Relaxed structures: Pm-3m AuZn(110) on Fm-3m Pd(110)

3 cells of AuZn(110) on 4 of Pd(110), with [1-11] along [1-10]; the film is strained by +1.3% and +1.3% in the plane and −1.1% along its normal. The learned potential PET-MAD placed the film on the substrate, for up to three pairs of terminations. DFT then relaxed up to 6 Å on each side of the interface, with the rest of the substrate held and the rest of the film rigid, and the same atoms of each slab alone.

The interface (18 Au, 36 Pd and 18 Zn atoms), relaxed in r2SCAN+rVV10:
72
Lattice="5.5115 0 0 0 7.7944 0 0 0 38.4" pbc="T T F"
Pd 0.008 0 7.307
Pd 2.763 0 7.307
Pd 0.008 3.897 7.307
Pd 2.763 3.897 7.307
Pd 1.385 1.949 8.576
Pd 4.141 1.949 8.576
Pd 1.385 5.847 8.576
Pd 4.141 5.847 8.576
Pd 0.006 0.002 9.989
Pd 2.762 0.002 9.989
Pd 0.006 3.899 9.989
Pd 2.762 3.899 9.989
Pd 1.379 1.95 11.361
Pd 4.135 1.95 11.361
Pd 1.379 5.847 11.361
Pd 4.135 5.847 11.361
Pd 0 0 12.709
Pd 2.756 0 12.709
Pd 0 3.897 12.709
Pd 2.756 3.897 12.709
Pd 1.376 1.947 14.098
Pd 4.131 1.947 14.085
Pd 1.374 5.842 14.086
Pd 4.129 5.841 14.097
Pd 2.749 3.893 15.464
Pd 5.505 3.893 15.464
Pd 2.75 7.786 15.461
Pd 5.505 7.787 15.458
Pd 4.124 1.944 16.813
Pd 1.374 5.833 16.82
Pd 1.372 1.944 16.854
Pd 4.123 5.832 16.86
Pd 5.502 7.776 18.23
Pd 2.747 3.887 18.275
Pd 5.502 3.894 18.262
Pd 2.748 7.78 18.257
Zn 4.201 1.943 19.37
Zn 1.289 5.823 19.398
Au 1.445 1.956 19.681
Au 4.031 5.803 19.717
Zn 2.748 0.013 20.825
Zn 2.763 3.828 20.939
Au 5.485 0.007 21.027
Au 5.486 3.838 21.182
Au 1.808 5.872 22.302
Au 3.697 1.841 22.449
Zn 4.539 5.907 22.438
Zn 0.989 1.827 22.494
Zn 2.533 0.112 24.201
Au 5.321 0.256 24.536
Zn 4.782 2.998 24.474
Au 2.008 2.773 24.646
Zn 0.713 5.405 24.584
Au 3.466 5.445 24.671
Zn 0.873 1.515 26.766
Au 3.629 1.515 26.766
Zn 2.71 4.113 26.766
Au 5.466 4.113 26.766
Au 1.792 6.711 26.766
Zn 4.547 6.711 26.766
Au 5.469 0.218 28.919
Au 1.794 2.816 28.919
Au 3.631 5.414 28.919
Zn 2.708 0.216 28.951
Zn 4.545 2.814 28.951
Zn 0.871 5.413 28.951
Au 3.63 1.512 31.098
Au 5.467 4.11 31.098
Au 1.793 6.708 31.098
Zn 0.874 1.513 31.177
Zn 2.711 4.112 31.177
Zn 4.548 6.71 31.177

The strained slab of Pm-3m AuZn(110) alone (18 Au and 18 Zn atoms), relaxed in r2SCAN+rVV10:
36
Lattice="5.5115 0 0 0 7.7944 0 0 0 24" pbc="T T F"
Zn 2.7 0.161 6.465
Au 5.454 0.152 6.547
Au 1.794 2.763 6.546
Zn 4.551 2.759 6.463
Zn 0.861 5.348 6.459
Au 3.62 5.353 6.547
Zn 0.866 1.459 8.67
Zn 2.7 4.06 8.681
Zn 4.529 6.657 8.677
Au 3.622 1.466 8.756
Au 5.456 4.058 8.763
Au 1.774 6.651 8.752
Zn 2.698 0.158 10.912
Au 5.455 0.16 10.879
Au 1.782 2.753 10.882
Zn 4.537 2.757 10.919
Zn 0.87 5.356 10.918
Au 3.624 5.357 10.886
Zn 0.871 1.453 13.087
Au 3.627 1.453 13.087
Zn 2.709 4.051 13.087
Au 5.464 4.051 13.087
Au 1.79 6.649 13.087
Zn 4.546 6.649 13.087
Au 5.467 0.156 15.239
Au 1.793 2.755 15.239
Au 3.63 5.353 15.239
Zn 2.707 0.155 15.271
Zn 4.544 2.753 15.271
Zn 0.869 5.351 15.271
Au 3.629 1.45 17.419
Au 5.466 4.048 17.419
Au 1.791 6.646 17.419
Zn 0.872 1.452 17.498
Zn 2.709 4.05 17.498
Zn 4.547 6.648 17.498
